Relaxed structures: AlAs0.5625Sb0.4375/GaAs0.5625Sb0.4375 on InP(001)

Each layer is strained to the substrate's lattice, and an alloy is one quasirandom cell.

A superlattice of the two layers (Al24As30Ga24Sb18), relaxed in r2SCAN:
96
Lattice="8.3226 0 0 0 8.3226 0 0 0 35.0714" pbc="T T T"
Al 0.08 0.025 0.658
Al 4.063 0.101 0.757
Al 0.017 4.13 0.78
Al 4.151 4.076 0.881
As 2.039 0.034 2.17
Sb 6.267 0.022 2.215
As 2.05 4.13 2.208
As 6.278 4.12 2.227
Al 2.003 6.245 3.521
Al 2.049 2.081 3.617
Al 6.346 6.135 3.667
Al 6.264 2.167 3.76
As 0.052 2.093 5.089
As 4.102 2.096 5.052
As 0.068 6.227 5.062
Sb 4.12 6.232 5.104
Al 0.097 0 6.452
Al 0.113 4.16 6.469
Al 4.051 0.131 6.558
Al 4.034 4.035 6.577
As 2.038 0.038 8.003
Sb 6.271 0.044 8.006
As 2.036 4.122 8.008
Sb 6.27 4.121 8.011
Al 2.069 6.228 9.342
Al 1.977 2.095 9.459
Al 6.235 6.248 9.553
Al 6.377 2.078 9.674
As 0.082 2.1 11.063
Sb 4.114 2.092 11.055
Sb 0.059 6.231 11.059
Sb 4.087 6.224 11.057
Al 0.129 0.118 12.526
Al 4.016 -0.001 12.641
Al 0.03 4.051 12.591
Al 4.142 4.154 12.7
Sb 6.271 0.025 14.03
As 2.048 4.127 14.045
As 6.282 4.116 14.024
As 2.033 0.035 14.104
Al 1.959 6.21 15.402
Al 2.081 2.117 15.506
Al 6.383 6.129 15.467
Al 6.234 2.173 15.572
As 0.019 2.12 16.894
As 4.137 2.129 16.935
As 0.031 6.199 16.939
Sb 4.15 6.209 16.89
Ga 0.069 0.032 18.249
Ga 4.076 0.086 18.335
Ga 0.022 4.125 18.369
Ga 4.15 4.093 18.454
As 2.045 0.032 19.738
Sb 6.263 0.019 19.794
As 2.056 4.133 19.793
As 6.274 4.122 19.81
Ga 2.014 6.249 21.101
Ga 2.052 2.078 21.192
Ga 6.339 6.143 21.236
Ga 6.265 2.157 21.325
As 4.108 2.094 22.629
As 0.065 6.229 22.622
As 0.049 2.092 22.658
Sb 4.126 6.232 22.669
Ga 0.106 4.163 24.033
Ga 0.086 8.321 24.021
Ga 4.062 0.119 24.119
Ga 4.047 4.045 24.133
As 2.044 0.033 25.549
Sb 6.267 0.038 25.565
As 2.044 4.128 25.551
Sb 6.269 4.126 25.566
Ga 2.074 6.227 26.894
Ga 1.988 2.097 27
Ga 6.236 6.247 27.085
Ga 6.365 2.078 27.196
As 0.07 2.097 28.578
Sb 4.122 2.089 28.582
Sb 0.051 6.235 28.57
Sb 4.1 6.229 28.577
Ga 0.119 0.111 30.031
Ga 0.025 4.06 30.089
Ga 4.029 8.321 30.141
Ga 4.148 4.158 30.194
Sb 6.271 0.019 31.522
As 2.05 4.134 31.531
As 6.28 4.123 31.532
As 2.037 0.032 31.586
Ga 1.974 6.209 32.898
Ga 2.078 2.121 32.987
Ga 6.369 6.143 32.963
Ga 6.237 2.159 33.051
As 0.02 2.118 34.399
As 4.136 2.129 34.428
As 0.032 6.2 34.432
Sb 4.149 6.209 34.387
